Relaxed structures from a DFT study of an O vacancy in a stack of amorphous HfO2 between TaN(001) electrodes with 4.8 more O per nm²

They can include metastable forms and reference structures, such as a clean host or a free molecule. Learned potentials proposed many of the starting structures, and made any amorphous part.

A periodic cell (Hf57N65O125Ta65), relaxed in HSE06:
312
Lattice="11.2093 0 0 0 11.2093 0 -0.2153 0.2225 28.7962" pbc="T T T"
Ta 10.798 0.15 0.048
Ta 3.656 1.163 0.054
N 5.854 1.392 0.082
Ta 7.894 1.943 0.073
Ta 1.085 2.758 0.119
Ta 5.553 3.689 0.066
Ta 9.78 4.289 0.146
N 5.12 5.777 0.117
Ta 7.271 6.173 0.108
Ta 2.008 9.782 0.091
N 4.16 10.206 0.123
N 8.385 10.823 0.114
N 3.321 3.249 0.173
N 0.637 4.896 0.224
N 6.908 8.322 0.224
N 11.067 9.23 0.184
N 9.351 6.617 0.271
N 2.354 7.652 0.26
N 2.903 5.438 1.53
N 6.225 10.432 2.032
Ta 1.663 0.554 2.074
N 3.758 1.287 2.143
Ta 10.278 2.413 2.091
Ta 7.63 4.003 2.052
N 0.25 7.06 2.053
N 4.608 8.002 2.112
N 9.02 8.766 2.11
N 8.129 1.795 2.24
N 10.619 0.141 2.326
Ta 5.947 1.366 2.335
Ta 3.23 3.487 2.292
N 5.458 3.593 2.297
Ta 0.903 5.027 2.348
N 7.074 6.165 2.297
Ta 6.865 8.397 2.329
N 2.052 9.535 2.272
Ta 4.069 10.268 2.279
Ta 8.365 10.779 2.269
N 1.201 2.789 2.37
N 9.84 4.533 2.421
Ta 4.882 5.77 2.38
Ta 9.246 6.649 2.395
Ta 2.455 7.344 2.358
Ta 11.15 9.178 2.379
N 1.639 0.658 4.28
Ta 3.766 0.912 4.257
N 10.125 2.231 4.305
N 7.547 4.008 4.309
Ta 0.354 7.145 4.311
Ta 4.546 7.786 4.319
Ta 7.91 1.811 4.415
Ta 8.793 8.672 4.388
Ta 6.365 10.635 4.355
N 8.597 10.901 4.4
N 3.219 3.108 4.496
Ta 5.295 3.741 4.492
Ta 2.889 5.365 4.51
Ta 7.338 6.249 4.462
Ta 1.871 9.725 4.459
N 4.16 10.002 4.519
Ta 10.746 0.159 4.588
N 5.757 1.581 4.573
Ta 1.086 2.731 4.597
N 0.68 4.956 4.565
N 9.516 6.585 4.586
N 2.439 7.605 4.582
N 6.617 8.4 4.586
N 10.919 9.195 4.606
Ta 9.748 4.419 4.665
N 5.122 5.818 4.668
N 3.572 0.974 6.47
N 6.301 10.623 6.531
Ta 1.444 0.741 6.564
N 7.957 1.805 6.597
Ta 10.144 2.467 6.577
Ta 7.777 4.017 6.568
N 4.489 7.971 6.59
N 8.846 8.785 6.637
N 2.018 9.805 6.589
Ta 8.436 10.806 6.571
Ta 3.426 3.123 6.698
N 5.602 3.715 6.665
Ta 0.656 4.782 6.715
N 2.818 5.361 6.726
N 7.201 6.216 6.658
Ta 9.365 6.813 6.748
N 0.321 7.059 6.653
N 10.504 0.254 6.845
Ta 5.67 1.523 6.771
Ta 2.399 7.652 6.809
Ta 6.592 8.402 6.828
Ta 11.075 9.275 6.811
Ta 4.204 10.148 6.807
N 1.153 2.796 6.899
N 9.797 4.646 7
Ta 5.003 5.809 6.966
N 1.617 0.56 8.689
Ta 8.086 2.142 8.74
N 10.169 2.353 8.694
N 8.409 10.838 8.696
Ta 3.808 0.985 8.779
N 3.124 3.078 8.824
N 7.649 4.133 8.762
N 0.695 5.089 8.802
Ta 1.975 9.554 8.833
Ta 6.341 10.341 8.764
N 5.991 1.477 8.934
Ta 5.269 3.672 8.89
Ta 7.228 6.188 8.88
N 9.326 6.803 8.873
Ta 4.607 7.825 8.901
Ta 2.889 5.231 8.972
Ta 0.35 7.268 8.96
N 2.504 7.37 8.951
N 6.89 8.3 9.038
N 10.891 9.225 9.037
N 4.126 9.973 8.998
Ta 10.4 11.178 9.003
Ta 9.908 4.468 9.304
N 5.038 5.749 9.255
Ta 0.957 2.435 9.412
Ta 8.814 8.756 9.721
O -0.066 0.926 10.557
O 7.983 2.206 10.738
O 6.202 10.541 10.75
O 11.065 3.535 10.766
O 4.051 0.793 10.87
O 5.161 3.459 10.856
O 2.687 4.973 10.901
O 7.176 5.877 10.863
O 2.199 9.604 10.915
O 9.359 10.272 10.934
O 0.656 7.135 10.98
O 4.672 7.866 11.023
O 1.916 2.22 11.104
O 9.724 5.368 11.053
Hf 6.039 1.337 11.239
Hf 5.278 5.938 11.54
O 8.513 8.051 11.463
Hf 4.218 9.904 11.519
Hf 0.67 5.229 11.918
Hf 3.427 3.087 12.223
Hf 0.798 0.921 12.383
Hf 8.597 6.213 12.511
Hf 1.32 8.509 12.488
Hf 8.768 2.565 12.591
O 0.209 10.225 12.676
O 7.462 1.082 12.83
Hf 9.343 9.575 12.82
O 5.152 2.234 12.986
O 7.829 4.293 13
O 4.334 4.875 13.016
O 5.227 10.751 13.034
O 6.48 6.644 13.056
O 1.85 4.057 13.196
O 10.384 7.906 13.19
O 3.15 9.118 13.237
O 10.524 1.866 13.3
O 1.607 6.573 13.335
O 2.515 1.337 13.362
O 10.488 5.36 13.459
O 7.708 8.944 14.122
Hf 5.912 0.866 14.213
O 9.394 10.821 14.429
Hf 2.984 5.219 14.542
O 8.507 2.602 14.706
O 4.248 6.962 14.653
O 8.415 6.242 14.794
Hf 11.084 6.762 14.849
Hf 6.297 7.557 14.812
O 1.181 8.591 14.837
Hf 7.418 4.315 15.044
O 0.64 0.434 15.211
O 3.315 3.205 15.155
Hf 3.264 8.555 15.335
Hf 2.507 1.215 15.375
Hf 9.959 1.388 15.448
O 4.424 0.675 15.602
O 5.167 9.217 15.692
O 7.023 0.144 15.758
O 1.622 6.176 15.84
O 10.022 8.346 15.885
Hf 8.325 9.777 15.922
O 6.123 3.081 15.981
O 6.289 5.896 16.087
Hf 0.377 9.813 16.212
O 11.072 2.851 16.255
O 2.506 10.283 16.507
O 7.367 8.09 16.637
O 10.507 5.745 16.723
O 3.73 5.137 16.772
O 9.871 10.846 16.837
O 8.386 4.35 16.864
Hf 8.6 6.496 16.914
Hf 4.295 3.222 16.981
Hf 5.474 10.761 17.083
O 2.628 1.987 17.246
O 3.488 7.648 17.24
O 8.933 1.817 17.481
Hf 10.365 3.903 17.684
O 5.393 1.576 17.866
Hf 2.095 6.193 17.854
Hf 5.231 6.402 17.866
O 0.827 8.856 17.936
O 7.211 10.183 17.928
Hf 7.203 2.773 18.079
O 0.754 0.438 18.214
O 1.216 4.313 18.371
O 5.693 4.275 18.43
O 9.413 7.582 18.429
O 7.318 6.312 18.654
Hf 9.994 0.461 18.757
Hf 2.276 10.257 18.775
O 4.435 10.603 18.837
Hf 1.663 2.278 18.975
O 5.605 8.083 19.128
Hf 7.641 8.529 19.127
O 10.84 2.44 19.178
O 3.614 3.069 19.24
O 3.717 5.92 19.17
O 8.508 3.73 19.334
O 0.97 6.754 19.536
O 9.357 9.856 19.468
Hf 10.853 8.372 19.638
O 6.774 1.626 19.813
Hf 4.689 1.314 19.851
O 2.652 0.797 19.981
O 2.927 8.971 20.194
O 0.731 10.012 20.189
Hf 4.492 4.5 20.392
O 10.283 5.017 20.4
Hf 8.188 5.426 20.429
O 9.151 1.169 20.466
O 8.417 7.393 20.816
Hf 4.831 9.072 20.81
Hf 10.001 2.947 21.038
O 7.022 9.482 20.979
Hf 1.05 5.425 21.132
O 6.303 4.938 21.23
Hf 7.48 0.361 21.326
O 0.954 3.233 21.329
O 5.299 11.287 21.39
O 4.866 2.744 21.508
O 3.06 5.047 21.671
O 10.79 8.328 21.781
O 4.786 7.423 21.864
Hf 1.688 9.462 21.937
O 8.507 4.131 22.123
O 1.86 7.254 22.187
O 3.582 9.921 22.441
Hf 8.565 8.544 22.508
O 8.881 10.57 22.488
O 10.37 1.903 22.698
O 0.807 11.173 22.66
O 7.203 1.689 22.756
Hf 6.313 3.515 22.821
O 0.089 5.406 22.843
Hf 3.7 6.438 23.167
Hf 4.443 0.281 23.344
Hf 1.035 2.328 23.336
O 9.145 6.757 23.319
Hf 0.204 7.372 23.601
Hf 10.359 11.028 23.779
O 2.806 1.319 23.905
O 4.825 4.749 23.874
Hf 9.385 4.814 23.927
O 6.249 10.836 24.037
O 7.319 8.283 24.144
O 1.418 9.012 24.097
O 9.962 8.961 24.221
O 5.303 2.165 24.373
O 2.143 3.763 24.372
O 7.618 3.591 24.535
O 2.103 6.591 24.64
O 4.496 7.931 24.566
O 10.812 3.506 24.652
O 9.057 0.996 24.836
O 0.494 1.082 25.019
Hf 7.115 1.319 25.069
O 3.803 10.413 25.058
O 10.617 6.208 25.151
Hf 3.961 3.476 25.407
Hf 6.028 9.306 25.353
Hf 8.771 7.407 25.472
Hf 2.804 8.394 25.537
Hf 0.981 4.884 25.689
Hf 2.292 0.395 25.781
Hf 10.118 2.217 26.31
Hf 7.509 4.523 26.39
O 7.867 9.065 26.549
O 2.869 4.76 26.596
O 6.319 11.208 26.552
O 3.423 1.737 26.677
O 7.866 2.261 26.776
O 5.452 3.915 26.766
O 9.503 4.322 26.807
O 1.94 9.866 26.819
O 0.698 3.18 26.906
O 7.341 6.505 26.869
O 10.331 0.316 26.992
O 1.044 6.561 27.091
O 3.544 7.266 27.096
O 10.015 8.005 27.067
O 5.149 9.101 27.155
Ta 2.637 5.885 28.268
Ta 8.691 8.995 28.331
Ta 6.034 10.583 28.403
N 1.405 0.924 28.564
N 7.443 4.293 28.587
Ta -0.02 7.34 28.586
N 9.876 2.403 28.655
Ta 4.402 8.12 28.738

A periodic cell (Hf57N65O125Ta65), relaxed in HSE06:
312
Lattice="11.2093 0 0 0 11.2093 0 -0.2153 0.2225 28.7962" pbc="T T T"
Ta 10.79 0.152 0.048
Ta 3.65 1.163 0.067
N 5.847 1.389 0.086
Ta 7.895 1.943 0.077
Ta 1.072 2.755 0.122
Ta 5.553 3.685 0.076
Ta 9.779 4.278 0.144
N 5.108 5.771 0.12
Ta 7.259 6.18 0.1
Ta 2.004 9.782 0.098
N 4.154 10.204 0.129
N 8.374 10.825 0.111
N 3.313 3.241 0.184
N 0.625 4.884 0.22
N 6.891 8.322 0.222
N 11.06 9.234 0.182
N 9.333 6.608 0.268
N 2.349 7.652 0.259
N 2.889 5.437 1.537
N 0.231 7.056 2.026
N 6.215 10.422 2.028
Ta 1.656 0.535 2.09
Ta 10.28 2.391 2.087
Ta 7.599 3.992 2.052
N 4.593 8.001 2.119
N 9.007 8.772 2.096
N 3.751 1.281 2.154
N 8.127 1.795 2.247
N 10.618 0.125 2.332
Ta 5.946 1.362 2.341
Ta 3.211 3.485 2.295
N 5.436 3.591 2.306
Ta 0.879 5.028 2.348
N 7.067 6.15 2.289
Ta 6.854 8.382 2.328
N 2.039 9.526 2.295
Ta 4.065 10.261 2.284
Ta 8.347 10.782 2.264
N 1.187 2.781 2.382
N 9.81 4.514 2.413
Ta 4.868 5.772 2.386
Ta 9.233 6.655 2.395
Ta 2.436 7.351 2.359
Ta 11.142 9.159 2.368
N 1.619 0.64 4.311
Ta 3.752 0.899 4.267
N 10.137 2.241 4.31
N 7.532 4.002 4.311
Ta 0.372 7.09 4.286
Ta 4.543 7.784 4.329
Ta 7.913 1.816 4.422
Ta 8.781 8.661 4.383
Ta 6.364 10.632 4.356
N 8.589 10.895 4.395
N 3.214 3.099 4.492
Ta 5.279 3.735 4.498
Ta 2.887 5.363 4.518
Ta 7.331 6.23 4.462
N 10.929 9.153 4.545
Ta 1.877 9.72 4.49
N 4.162 9.993 4.53
Ta 10.719 0.145 4.617
N 5.75 1.577 4.574
Ta 1.097 2.711 4.619
N 0.674 4.921 4.567
N 9.513 6.587 4.572
N 2.442 7.599 4.605
N 6.612 8.393 4.583
Ta 9.731 4.426 4.667
N 5.115 5.814 4.67
N 3.567 0.963 6.481
N 6.332 10.62 6.531
Ta 1.431 0.727 6.598
N 7.955 1.807 6.601
Ta 10.141 2.47 6.581
Ta 7.763 4.021 6.57
N 0.297 7.068 6.636
N 4.475 7.965 6.586
N 8.833 8.765 6.63
N 2.011 9.79 6.633
Ta 8.492 10.814 6.572
Ta 3.41 3.115 6.696
N 5.585 3.707 6.666
Ta 0.641 4.767 6.707
N 2.808 5.35 6.735
N 7.199 6.218 6.658
Ta 9.38 6.793 6.733
Ta 11.027 9.314 6.704
Ta 5.676 1.51 6.769
Ta 2.361 7.629 6.845
Ta 6.588 8.405 6.828
Ta 4.223 10.14 6.796
N 10.51 0.283 6.892
N 1.144 2.785 6.932
N 9.784 4.643 7.014
Ta 5.003 5.82 6.967
N 1.616 0.545 8.712
Ta 8.078 2.145 8.74
N 10.154 2.356 8.703
N 8.413 10.835 8.69
Ta 3.815 0.994 8.784
N 3.135 3.078 8.827
N 7.637 4.13 8.767
N 0.695 5.104 8.797
N 9.31 6.815 8.85
Ta 6.334 10.336 8.761
N 5.995 1.47 8.939
Ta 5.277 3.659 8.892
Ta 7.199 6.179 8.877
Ta 0.397 7.259 8.95
Ta 4.614 7.833 8.906
N 10.93 9.222 8.945
Ta 2.011 9.531 8.855
Ta 2.886 5.238 8.969
N 2.542 7.362 9.011
N 6.875 8.289 9.042
N 4.134 9.98 9.004
Ta 10.4 11.165 9.057
Ta 9.912 4.483 9.3
N 5.026 5.743 9.26
Ta 0.95 2.434 9.408
Ta 8.809 8.739 9.672
O 11.125 0.952 10.577
O 7.984 2.207 10.74
O 11.071 3.553 10.757
O 6.217 10.538 10.756
O 4.056 0.797 10.873
O 5.168 3.459 10.853
O 2.673 4.955 10.901
O 7.181 5.885 10.862
O 2.212 9.606 10.923
O 9.442 10.261 10.877
O 9.731 5.391 11.044
O 0.664 7.15 10.983
O 4.686 7.876 11.03
O 1.913 2.217 11.107
Hf 6.044 1.333 11.251
O 8.517 8.076 11.437
Hf 5.285 5.949 11.54
Hf 4.237 9.916 11.531
Hf 0.677 5.239 11.914
Hf 3.427 3.099 12.214
Hf 0.809 0.932 12.399
Hf 8.605 6.234 12.503
Hf 1.335 8.513 12.493
Hf 8.774 2.577 12.586
O 0.221 10.231 12.669
O 7.475 1.088 12.832
Hf 9.357 9.585 12.79
O 5.162 2.264 12.986
O 7.844 4.307 12.996
O 4.33 4.888 13.009
O 5.239 10.8 13.031
O 6.49 6.649 13.055
O 1.851 4.063 13.199
O 10.377 7.916 13.185
O 3.168 9.128 13.243
O 10.53 1.882 13.303
O 1.613 6.58 13.336
O 2.529 1.348 13.365
O 10.491 5.373 13.454
O 7.72 8.943 14.107
Hf 5.925 0.913 14.227
O 9.403 10.822 14.408
Hf 2.987 5.223 14.543
O 8.506 2.606 14.702
O 4.255 6.965 14.655
O 8.42 6.25 14.793
Hf 11.087 6.767 14.847
Hf 6.306 7.562 14.81
O 1.188 8.599 14.83
Hf 7.423 4.323 15.037
O 0.647 0.437 15.196
O 3.317 3.21 15.157
Hf 3.271 8.556 15.339
Hf 2.514 1.217 15.377
Hf 9.962 1.391 15.438
O 4.431 0.677 15.602
O 5.175 9.219 15.69
O 7.035 0.148 15.753
O 1.627 6.187 15.84
O 10.032 8.352 15.883
Hf 8.336 9.779 15.903
O 6.12 3.078 15.957
O 6.296 5.901 16.086
O 11.076 2.85 16.248
Hf 0.383 9.818 16.209
O 2.51 10.288 16.504
O 7.378 8.097 16.63
O 10.508 5.745 16.713
O 3.735 5.141 16.772
O 9.877 10.854 16.823
O 8.387 4.351 16.86
Hf 8.602 6.497 16.913
Hf 4.3 3.225 16.979
Hf 5.485 10.763 17.079
O 2.634 1.989 17.247
O 3.495 7.652 17.243
O 8.937 1.823 17.476
Hf 10.369 3.902 17.676
O 5.402 1.581 17.862
Hf 2.1 6.196 17.855
Hf 5.236 6.404 17.866
O 0.833 8.857 17.932
O 7.22 10.188 17.926
Hf 7.208 2.776 18.081
O 0.756 0.438 18.211
O 1.219 4.314 18.363
O 5.699 4.275 18.422
O 9.419 7.58 18.428
Hf 9.995 0.464 18.749
O 7.321 6.315 18.652
Hf 2.281 10.258 18.774
O 4.439 10.609 18.83
Hf 1.667 2.28 18.975
O 5.61 8.086 19.127
Hf 7.647 8.533 19.123
O 10.843 2.442 19.173
O 3.619 3.071 19.238
O 3.723 5.921 19.17
O 8.511 3.733 19.335
O 0.976 6.754 19.536
O 9.366 9.858 19.46
Hf 10.858 8.372 19.638
Hf 4.694 1.315 19.848
O 6.778 1.631 19.813
O 2.656 0.799 19.979
O 2.935 8.972 20.192
O 0.74 10.009 20.188
Hf 4.494 4.501 20.394
O 10.286 5.02 20.402
Hf 8.191 5.43 20.432
O 9.154 1.17 20.461
O 8.421 7.397 20.814
Hf 4.837 9.071 20.813
Hf 10.004 2.949 21.035
O 7.027 9.485 20.976
Hf 1.052 5.427 21.135
O 6.305 4.938 21.23
Hf 7.483 0.363 21.325
O 0.958 3.235 21.324
O 5.302 11.288 21.388
O 4.868 2.744 21.508
O 3.063 5.048 21.672
O 10.794 8.326 21.78
O 4.789 7.423 21.866
Hf 1.692 9.461 21.938
O 8.509 4.132 22.122
O 1.863 7.255 22.189
O 3.586 9.921 22.44
Hf 8.566 8.544 22.508
O 8.883 10.571 22.486
O 10.372 1.906 22.695
O 0.805 11.169 22.658
O 7.202 1.69 22.757
Hf 6.313 3.515 22.822
O 0.092 5.407 22.845
Hf 3.702 6.44 23.173
Hf 4.446 0.283 23.343
Hf 1.035 2.332 23.338
O 9.144 6.757 23.317
Hf 0.206 7.373 23.605
Hf 10.36 11.026 23.78
O 2.805 1.319 23.901
O 4.825 4.75 23.876
Hf 9.384 4.815 23.93
O 6.25 10.836 24.039
O 7.319 8.285 24.143
O 1.42 9.014 24.1
O 9.963 8.961 24.22
O 5.302 2.164 24.374
O 2.143 3.763 24.375
O 7.618 3.59 24.536
O 2.103 6.593 24.643
O 4.496 7.932 24.568
O 10.812 3.507 24.653
O 9.055 0.994 24.836
O 0.493 1.084 25.015
Hf 7.114 1.319 25.071
O 3.803 10.416 25.055
O 10.616 6.208 25.151
Hf 3.961 3.477 25.414
Hf 6.029 9.307 25.357
Hf 8.767 7.406 25.474
Hf 2.806 8.398 25.541
Hf 0.98 4.883 25.695
Hf 2.292 0.396 25.777
Hf 10.117 2.214 26.308
Hf 7.505 4.52 26.391
O 2.867 4.757 26.602
O 7.859 9.061 26.552
O 6.315 11.208 26.555
O 3.416 1.735 26.683
O 7.862 2.261 26.777
O 5.452 3.915 26.766
O 9.501 4.322 26.807
O 1.939 9.873 26.822
O 0.696 3.173 26.907
O 7.326 6.503 26.864
O 10.338 0.315 26.99
O 1.039 6.554 27.094
O 3.539 7.263 27.096
O 10.007 8.002 27.069
O 5.134 9.104 27.154
Ta 2.63 5.886 28.275
Ta 8.691 8.988 28.337
Ta 6.027 10.582 28.405
N 1.4 0.923 28.584
N 9.871 2.402 28.647
N 7.441 4.298 28.59
Ta -0.027 7.333 28.591
Ta 4.391 8.116 28.736

A periodic cell (Hf57N65O126Ta65), relaxed in HSE06:
313
Lattice="11.2093 0 0 0 11.2093 0 -0.2153 0.2225 28.7962" pbc="T T T"
Ta 10.773 0.156 0.024
Ta 3.625 1.135 0.065
N 5.845 1.353 0.105
Ta 7.883 1.93 0.109
Ta 1.077 2.753 0.121
Ta 5.536 3.629 0.11
Ta 7.165 6.261 0.082
Ta 2.002 9.768 0.087
N 4.166 10.176 0.134
N 8.363 10.816 0.135
N 3.298 3.228 0.192
Ta 9.74 4.278 0.164
N 0.603 4.878 0.241
N 5.073 5.741 0.172
N 9.303 6.572 0.247
N 6.851 8.349 0.23
N 11.084 9.243 0.185
N 2.358 7.644 0.279
N 2.889 5.425 1.552
Ta 1.659 0.54 2.039
Ta 10.283 2.398 2.112
Ta 7.594 3.928 2.086
N 0.243 7.056 2.052
N 4.596 7.971 2.139
N 9.011 8.758 2.051
N 6.215 10.417 2.073
N 3.754 1.25 2.157
N 10.61 0.137 2.306
N 8.137 1.762 2.272
N 1.201 2.766 2.345
Ta 3.22 3.466 2.309
N 5.432 3.555 2.327
Ta 0.879 5.003 2.342
N 7.078 6.136 2.314
N 2.049 9.524 2.287
Ta 4.059 10.232 2.296
Ta 8.354 10.759 2.264
Ta 5.941 1.336 2.352
N 9.802 4.512 2.428
Ta 4.879 5.737 2.399
Ta 9.258 6.659 2.397
Ta 2.448 7.325 2.373
Ta 6.855 8.398 2.364
Ta 11.159 9.193 2.385
N 1.663 0.667 4.236
Ta 3.791 0.896 4.265
N 10.099 2.195 4.322
N 7.527 4 4.342
Ta 0.276 7.115 4.309
Ta 4.521 7.763 4.349
Ta 7.903 1.793 4.435
Ta 8.812 8.664 4.369
Ta 6.348 10.603 4.388
N 8.584 10.883 4.426
Ta 10.763 0.133 4.543
N 3.203 3.092 4.502
Ta 5.297 3.73 4.516
N 0.666 4.913 4.54
Ta 2.871 5.345 4.528
Ta 7.339 6.239 4.487
Ta 1.857 9.757 4.471
N 4.142 9.979 4.538
N 5.766 1.566 4.589
Ta 1.04 2.67 4.552
N 9.484 6.555 4.619
N 2.369 7.596 4.554
N 6.621 8.378 4.599
N 10.929 9.176 4.642
Ta 9.736 4.396 4.666
N 5.126 5.8 4.683
Ta 1.451 0.645 6.518
N 3.551 0.976 6.467
N 7.947 1.793 6.619
Ta 10.126 2.478 6.566
Ta 7.75 3.993 6.594
N 4.538 8.014 6.583
N 8.837 8.761 6.622
N 6.298 10.61 6.556
Ta 8.428 10.778 6.617
N 10.494 0.218 6.743
Ta 3.407 3.104 6.703
N 5.575 3.714 6.705
Ta 0.599 4.795 6.708
N 2.773 5.277 6.712
N 7.151 6.192 6.682
N 0.314 7.014 6.667
Ta 2.531 7.449 6.698
N 2.046 9.647 6.655
Ta 5.654 1.502 6.779
N 1.145 2.761 6.787
Ta 9.296 6.774 6.795
Ta 6.613 8.375 6.846
Ta 4.207 10.177 6.825
Ta 11.059 9.192 6.901
N 9.756 4.629 6.996
Ta 4.951 5.832 6.964
N 1.582 0.589 8.69
N 10.181 2.344 8.682
N 8.451 10.878 8.729
Ta 3.781 0.958 8.774
Ta 8.109 2.125 8.756
N 3.085 3.072 8.82
N 7.643 4.126 8.779
N 0.687 4.968 8.799
N 2.408 7.453 8.825
Ta 6.352 10.347 8.771
N 5.973 1.479 8.931
Ta 5.213 3.68 8.902
Ta 7.32 6.21 8.896
Ta 0.241 7.234 8.928
Ta 4.543 7.814 8.878
Ta 1.81 9.653 8.895
Ta 10.584 11.24 8.863
Ta 2.884 5.214 8.962
N 9.35 6.75 8.951
N 6.935 8.322 9.041
N 4.07 9.962 8.974
N 5.058 5.753 9.246
N 10.802 9.216 9.17
Ta 9.854 4.465 9.337
Ta 0.941 2.521 9.437
Ta 8.819 8.912 9.844
O 11.101 0.908 10.562
O 7.966 2.207 10.748
O 6.151 10.553 10.746
O 11.036 3.519 10.804
O 4.018 0.783 10.873
O 5.133 3.424 10.862
O 2.69 5.006 10.897
O 7.163 5.874 10.877
O 2.123 9.62 10.901
O 0.637 7.107 10.97
O 4.617 7.867 10.998
O 1.893 2.23 11.104
O 9.693 5.322 11.097
O 9.085 10.313 11.137
Hf 6.023 1.353 11.221
Hf 5.26 5.956 11.532
O 8.556 8.004 11.513
Hf 4.183 9.902 11.494
Hf 0.655 5.224 11.932
Hf 3.415 3.069 12.239
Hf 0.754 0.909 12.373
Hf 8.573 6.195 12.526
Hf 1.266 8.484 12.485
Hf 8.751 2.56 12.605
O 0.167 10.213 12.688
O 7.427 1.099 12.844
Hf 9.312 9.544 12.932
O 5.109 2.164 12.99
O 7.786 4.279 13.019
O 4.342 4.864 13.01
O 5.206 10.633 13.048
O 6.461 6.677 13.055
O 1.851 4.056 13.197
O 10.413 7.88 13.211
O 3.097 9.113 13.21
O 10.507 1.861 13.315
O 1.602 6.563 13.338
O 2.48 1.333 13.362
O 10.486 5.338 13.486
Hf 5.886 0.775 14.184
O 7.685 8.972 14.175
Hf 2.988 5.225 14.53
O 9.397 10.835 14.504
O 4.237 6.982 14.645
O 8.524 2.622 14.729
O 8.412 6.251 14.799
Hf 6.279 7.571 14.817
Hf 11.084 6.745 14.861
O 1.177 8.574 14.852
O 3.33 3.222 15.147
Hf 7.424 4.319 15.061
O 0.628 0.46 15.229
Hf 3.258 8.587 15.307
Hf 2.498 1.241 15.376
Hf 9.962 1.421 15.493
O 4.416 0.699 15.601
O 5.157 9.246 15.686
O 7.009 0.163 15.767
O 1.618 6.143 15.84
O 10.001 8.354 15.87
O 6.146 3.106 16.029
Hf 8.309 9.803 15.988
O 6.285 5.91 16.086
Hf 0.359 9.83 16.182
O 11.075 2.891 16.294
O 2.503 10.31 16.48
O 7.338 8.103 16.663
O 3.742 5.156 16.776
O 10.513 5.776 16.759
O 8.4 4.373 16.883
Hf 8.602 6.523 16.908
O 9.875 10.84 16.896
Hf 4.304 3.243 16.983
Hf 5.459 10.789 17.084
O 2.639 2.025 17.244
O 3.482 7.671 17.223
O 8.945 1.819 17.501
Hf 10.362 3.942 17.728
Hf 2.111 6.216 17.838
O 5.388 1.591 17.87
Hf 5.236 6.424 17.864
O 0.823 8.902 17.915
O 7.203 10.208 17.933
Hf 7.212 2.777 18.07
O 0.784 0.498 18.179
O 5.708 4.302 18.448
O 1.238 4.352 18.439
O 9.412 7.66 18.39
O 7.335 6.33 18.658
Hf 2.274 10.305 18.739
Hf 10.041 0.461 18.794
O 4.432 10.618 18.837
Hf 1.678 2.31 18.982
O 5.6 8.099 19.125
Hf 7.634 8.55 19.119
O 10.853 2.453 19.179
O 3.633 3.093 19.239
O 3.726 5.943 19.172
O 8.505 3.734 19.346
O 0.975 6.801 19.507
O 9.334 9.882 19.519
Hf 10.865 8.416 19.601
O 6.777 1.637 19.799
Hf 4.691 1.337 19.858
O 2.661 0.821 19.982
O 0.699 10.114 20.131
O 2.897 9.019 20.181
O 10.308 5.024 20.317
Hf 4.535 4.516 20.38
Hf 8.198 5.443 20.412
O 9.16 1.21 20.467
O 8.471 7.414 20.774
Hf 4.815 9.097 20.805
Hf 10.02 2.97 21.022
Hf 1.097 5.421 21.049
O 7.026 9.494 20.978
Hf 7.472 0.393 21.305
O 0.984 3.225 21.296
O 6.342 4.946 21.257
O 5.302 11.304 21.389
O 4.876 2.765 21.502
O 3.087 5.038 21.657
O 10.883 8.439 21.744
O 4.789 7.438 21.842
Hf 1.677 9.545 21.893
O 8.59 4.192 22.133
O 1.897 7.231 22.128
Hf 8.633 8.629 22.407
O 3.587 9.938 22.422
O 8.911 10.643 22.445
O 0.854 11.258 22.641
O 7.199 1.712 22.736
O 10.388 1.949 22.704
O 0.12 5.386 22.766
Hf 6.295 3.529 22.865
Hf 3.713 6.439 23.146
O 9.363 6.911 23.208
Hf 1.072 2.372 23.32
Hf 4.439 0.292 23.357
Hf 0.309 7.382 23.519
Hf 10.366 11.152 23.737
O 2.814 1.368 23.926
O 4.81 4.745 23.886
Hf 9.456 4.924 23.858
O 7.426 8.433 24.046
O 1.492 9.021 24.037
O 6.233 10.862 24.058
O 10.051 9.085 24.216
O 5.274 2.158 24.359
O 2.131 3.798 24.379
O 7.549 3.496 24.579
O 2.152 6.613 24.622
O 4.556 7.956 24.554
O 10.777 3.582 24.662
O 9.048 1.043 24.833
O 0.49 1.142 25.004
O 8.111 5.838 25.02
O 3.768 10.435 25.047
Hf 7.11 1.359 25.073
O 10.703 6.279 25.105
Hf 6.075 9.29 25.339
Hf 3.935 3.452 25.415
Hf 8.957 7.673 25.351
Hf 2.856 8.429 25.516
Hf 0.992 4.917 25.716
Hf 2.259 0.404 25.789
Hf 10.079 2.278 26.311
Hf 7.41 4.514 26.432
O 2.875 4.761 26.612
O 7.861 8.977 26.55
O 6.354 11.189 26.561
O 3.402 1.731 26.682
O 7.843 2.272 26.813
O 5.419 3.841 26.799
O 1.933 9.858 26.809
O 0.67 3.209 26.91
O 9.439 4.341 26.854
O 10.306 0.361 26.972
O 6.885 6.428 27.018
O 1.044 6.543 27.12
O 3.544 7.272 27.094
O 10.052 8.037 27.068
O 5.128 9.118 27.131
Ta 2.649 5.889 28.287
Ta 8.753 8.926 28.402
Ta 6.033 10.574 28.381
N 1.372 0.911 28.533
Ta -0.044 7.315 28.619
N 9.862 2.405 28.68
N 7.399 4.327 28.661
Ta 4.383 8.12 28.729
